Relaxed structures: Fm-3m NaBr(110) on I41/a SrAu2O4(100)

5 cells of NaBr(110) on 2 of SrAu2O4(100), with [001] along [010]; the film is strained by +4.9% and −2.0% in the plane and +0.0% along its normal. The learned potential PET-MAD placed the film on the substrate, for up to three pairs of terminations. DFT then relaxed up to 6 Å on each side of the interface, with the rest of the substrate held and the rest of the film rigid, and the same atoms of each slab alone.

The interface (48 Au, 45 Br, 45 Na, 96 O and 24 Sr atoms), relaxed in r2SCAN+rVV10:
258
Lattice="6.1756 0 0 0 20.4019 0 0 0 50.4" pbc="T T F"
O 0.914 8 6.706
O 0.914 18.201 6.706
Au 6.035 6.366 6.943
Au 6.035 16.567 6.943
O 5.31 4.56 7.151
O 5.31 14.761 7.151
O 4.328 7.287 7.357
O 4.328 17.488 7.357
O 1.248 0.521 7.695
O 1.248 10.722 7.695
Sr 6.114 2.442 8.314
Sr 6.114 12.643 8.314
Sr 3.256 5.217 8.399
Au 1.55 8.918 8.352
Au 4.583 8.946 8.393
Sr 3.256 15.418 8.399
Au 1.55 19.119 8.352
Au 4.583 19.147 8.393
O 4.748 0.519 9.277
O 1.825 7.109 9.261
O 4.748 10.72 9.277
O 1.825 17.31 9.261
O 0.998 4.581 9.649
O 0.998 14.782 9.649
O 3.986 3.057 9.667
O 3.986 13.258 9.667
Au 3.018 1.291 9.872
Au 0.085 6.352 9.897
Au 3.018 11.492 9.872
Au 0.085 16.553 9.897
O 5.341 8.123 10.144
O 2.163 9.704 10.113
O 5.341 18.324 10.144
O 2.163 19.905 10.113
O 1.278 2.072 10.498
O 4.486 5.605 10.524
O 1.278 12.273 10.498
O 4.486 15.806 10.524
Sr 0 0.019 11.414
Au 1.546 3.822 11.423
Au 4.639 3.819 11.423
Sr 3.086 7.666 11.44
Sr 0 10.22 11.414
Au 1.546 14.023 11.423
Au 4.639 14.02 11.423
Sr 3.086 17.867 11.44
O 4.836 2.052 12.351
O 1.748 5.599 12.351
O 4.836 12.253 12.351
O 1.748 15.8 12.351
O 0.922 8.149 12.769
O 4.01 9.703 12.769
O 0.922 18.35 12.769
O 4.01 19.904 12.769
Au 3.088 1.275 12.973
Au 0 6.376 12.973
Au 3.088 11.476 12.973
Au 0 16.577 12.973
O 2.166 3.049 13.177
O 5.253 4.602 13.177
O 2.166 13.25 13.177
O 5.253 14.803 13.177
O 1.34 0.498 13.595
O 4.428 7.152 13.595
O 1.34 10.699 13.595
O 4.428 17.353 13.595
Sr 0 2.55 14.517
Sr 3.088 5.101 14.517
Au 1.544 8.926 14.517
Au 4.632 8.926 14.517
Sr 0 12.751 14.517
Sr 3.088 15.301 14.517
Au 1.544 19.127 14.517
Au 4.632 19.127 14.517
O 4.836 0.498 15.439
O 1.748 7.152 15.439
O 4.836 10.699 15.439
O 1.748 17.353 15.439
O 4.01 3.049 15.857
O 0.922 4.602 15.857
O 4.01 13.25 15.857
O 0.922 14.803 15.857
Au 3.088 1.275 16.061
Au 0 6.376 16.061
Au 3.088 11.476 16.061
Au 0 16.577 16.061
O 5.253 8.149 16.265
O 2.166 9.703 16.265
O 5.253 18.35 16.265
O 2.166 19.904 16.265
O 1.34 2.052 16.683
O 4.428 5.599 16.683
O 1.34 12.253 16.683
O 4.428 15.8 16.683
Sr 0 0 17.605
Au 1.544 3.825 17.605
Au 4.632 3.825 17.605
Sr 3.088 7.651 17.605
Sr 0 10.201 17.605
Au 1.544 14.026 17.605
Au 4.632 14.026 17.605
Sr 3.088 17.852 17.605
O 4.836 2.052 18.527
O 1.748 5.599 18.527
O 4.836 12.253 18.527
O 1.748 15.8 18.527
O 0.922 8.149 18.945
O 4.01 9.703 18.945
O 0.922 18.35 18.945
O 4.01 19.904 18.945
Au 3.088 1.275 19.149
Au 0 6.376 19.149
Au 3.088 11.476 19.149
Au 0 16.577 19.149
O 2.166 3.049 19.353
O 5.253 4.602 19.353
O 2.166 13.25 19.353
O 5.253 14.803 19.353
O 1.334 0.511 19.767
O 4.44 7.158 19.765
O 1.336 10.7 19.756
O 4.433 17.358 19.766
Sr 0.015 2.567 20.697
Sr 3.098 5.11 20.679
Au 1.548 8.931 20.678
Au 4.642 8.928 20.68
Sr 6.167 12.771 20.668
Sr 3.075 15.305 20.689
Au 1.52 19.141 20.689
Au 4.611 19.123 20.693
O 4.761 0.512 21.589
O 1.816 7.174 21.592
O 4.792 10.713 21.575
O 1.752 17.381 21.608
O 0.965 4.608 22.027
O 3.985 13.234 22.005
O 0.904 14.805 21.976
O 4.013 3.036 22.056
Au 0.09 6.391 22.23
Au 3.029 11.466 22.216
Au 0.021 16.582 22.243
Au 3.018 1.28 22.271
O 5.33 8.167 22.424
O 2.115 9.695 22.439
O 5.241 18.352 22.454
O 2.066 19.924 22.457
O 4.52 5.622 22.781
O 1.263 12.195 22.818
O 4.449 15.82 22.8
O 1.295 2.057 22.944
Sr 5.973 0.072 23.69
Sr 3.193 7.654 23.685
Sr 6.022 10.329 23.67
Au 1.517 14.002 23.71
Sr 3.061 17.775 23.721
Au 1.635 3.897 23.782
Au 4.638 3.89 23.758
Au 4.523 14.072 23.761
O 2.018 5.721 24.448
O 1.873 15.805 24.384
O 4.788 2.072 24.629
O 4.684 12.27 24.606
O 4.046 9.643 25.043
O 3.943 19.847 25.124
Au 3.094 1.275 25.349
Au 3.057 11.392 25.281
O 2.293 3.122 25.531
O 2.001 13.091 25.461
Br 5.354 5.175 25.827
Br 5.086 15.222 25.864
Na 2.651 5.088 26.427
Na 2.315 15.087 26.405
Br 1.088 0.593 26.592
Br 1.301 10.023 26.658
Na 5.217 2.512 26.786
Na 4.419 18.466 26.914
Na 4.557 9.789 27.161
Br 1.337 17.67 27.176
Na 1.153 12.029 28.857
Br 4.24 11.931 29.029
Br 4.055 3.783 29.117
Br 4.226 7.774 29.051
Na 1.208 8.029 29.097
Na 1.433 19.822 29.125
Br 4.418 20.224 29.135
Br 4.095 16.094 29.234
Na 1.078 3.663 29.303
Na 0.812 16.131 29.375
Br 1.099 5.867 31.077
Br 1.123 9.952 31.123
Na 4.21 9.956 31.128
Br 1.1 13.926 31.12
Na 4.176 13.984 31.119
Br 1.133 1.7 31.202
Na 4.202 1.732 31.203
Na 4.196 5.84 31.18
Na 4.23 18.118 31.188
Br 1.133 18.102 31.339
Na 1.119 3.798 33.281
Br 4.206 3.798 33.281
Na 1.119 7.878 33.281
Br 4.206 7.878 33.281
Na 1.119 11.959 33.281
Br 4.206 11.959 33.281
Na 1.119 16.039 33.281
Br 4.206 16.039 33.281
Na 1.119 20.119 33.281
Br 4.206 20.119 33.281
Br 1.119 1.758 35.364
Na 4.206 1.758 35.364
Br 1.119 5.838 35.364
Na 4.206 5.838 35.364
Br 1.119 9.918 35.364
Na 4.206 9.918 35.364
Br 1.119 13.999 35.364
Na 4.206 13.999 35.364
Br 1.119 18.079 35.364
Na 4.206 18.079 35.364
Na 1.119 3.798 37.447
Br 4.206 3.798 37.447
Na 1.119 7.878 37.447
Br 4.206 7.878 37.447
Na 1.119 11.959 37.447
Br 4.206 11.959 37.447
Na 1.119 16.039 37.447
Br 4.206 16.039 37.447
Na 1.119 20.119 37.447
Br 4.206 20.119 37.447
Br 1.12 1.756 39.546
Na 4.201 1.759 39.502
Br 1.12 5.836 39.546
Na 4.201 5.84 39.502
Br 1.12 9.917 39.546
Na 4.201 9.92 39.502
Br 1.12 13.997 39.546
Na 4.201 14 39.502
Br 1.12 18.078 39.546
Na 4.201 18.081 39.502
Br 4.206 3.8 41.591
Br 4.206 7.88 41.591
Br 4.206 11.961 41.591
Br 4.206 16.041 41.591
Br 4.206 20.121 41.591
Na 1.127 3.8 41.707
Na 1.127 7.88 41.707
Na 1.127 11.96 41.707
Na 1.127 16.041 41.707
Na 1.127 20.121 41.707
Na 4.211 1.76 43.526
Na 4.211 5.84 43.526
Na 4.211 9.921 43.526
Na 4.211 14.001 43.526
Na 4.211 18.081 43.526
Br 1.122 1.756 43.728
Br 1.122 5.837 43.728
Br 1.122 9.917 43.728
Br 1.122 13.998 43.728
Br 1.122 18.078 43.728

The strained slab of Fm-3m NaBr(110) alone (45 Br and 45 Na atoms), relaxed in r2SCAN+rVV10:
90
Lattice="6.1756 0 0 0 20.4019 0 0 0 32" pbc="T T F"
Br 4.197 20.051 6.615
Na 1.125 20.049 6.821
Br 1.089 5.875 8.631
Na 4.238 1.597 8.712
Br 1.113 1.738 8.675
Br 1.128 10.143 8.656
Br 1.108 17.974 8.706
Na 4.102 5.849 8.834
Na 4.207 18.129 8.767
Na 4.259 10.111 8.854
Na 1.11 7.952 10.616
Na 1.09 3.848 10.672
Br 4.19 3.77 10.716
Br 4.194 7.941 10.727
Na 1.137 11.912 10.839
Br 4.217 12.043 10.827
Br 4.201 16.073 10.764
Na 1.121 20.131 10.765
Br 4.201 20.129 10.837
Na 1.122 16.138 10.854
Br 1.111 1.806 12.841
Br 1.115 5.885 12.819
Na 4.203 5.868 12.839
Br 1.12 14.034 12.821
Na 4.21 14.063 12.835
Na 4.198 1.792 12.875
Br 1.116 9.919 12.873
Na 4.204 9.976 12.858
Br 1.116 18.13 12.896
Na 4.202 18.081 12.861
Na 1.117 3.834 14.939
Br 4.205 3.834 14.939
Na 1.117 7.915 14.939
Br 4.205 7.915 14.939
Na 1.117 11.995 14.939
Br 4.205 11.995 14.939
Na 1.117 16.076 14.939
Br 4.205 16.076 14.939
Na 1.117 20.156 14.939
Br 4.205 20.156 14.939
Br 1.117 1.794 17.022
Na 4.205 1.794 17.022
Br 1.117 5.875 17.022
Na 4.205 5.875 17.022
Br 1.117 9.955 17.022
Na 4.205 9.955 17.022
Br 1.117 14.035 17.022
Na 4.205 14.035 17.022
Br 1.117 18.116 17.022
Na 4.205 18.116 17.022
Na 1.117 3.834 19.105
Br 4.205 3.834 19.105
Na 1.117 7.915 19.105
Br 4.205 7.915 19.105
Na 1.117 11.995 19.105
Br 4.205 11.995 19.105
Na 1.117 16.076 19.105
Br 4.205 16.076 19.105
Na 1.117 20.156 19.105
Br 4.205 20.156 19.105
Br 1.118 1.793 21.204
Na 4.199 1.796 21.159
Br 1.118 5.873 21.204
Na 4.199 5.876 21.159
Br 1.118 9.954 21.204
Na 4.199 9.957 21.159
Br 1.118 14.034 21.204
Na 4.199 14.037 21.159
Br 1.118 18.114 21.204
Na 4.199 18.117 21.159
Br 4.204 3.837 23.249
Br 4.204 7.917 23.249
Br 4.204 11.997 23.249
Br 4.204 16.078 23.249
Br 4.204 20.158 23.249
Na 1.125 3.836 23.364
Na 1.125 7.917 23.364
Na 1.125 11.997 23.364
Na 1.125 16.078 23.364
Na 1.125 20.158 23.364
Na 4.21 1.796 25.183
Na 4.21 5.877 25.183
Na 4.21 9.957 25.183
Na 4.21 14.037 25.183
Na 4.21 18.118 25.183
Br 1.12 1.793 25.385
Br 1.12 5.873 25.385
Br 1.12 9.954 25.385
Br 1.12 14.034 25.385
Br 1.12 18.115 25.385
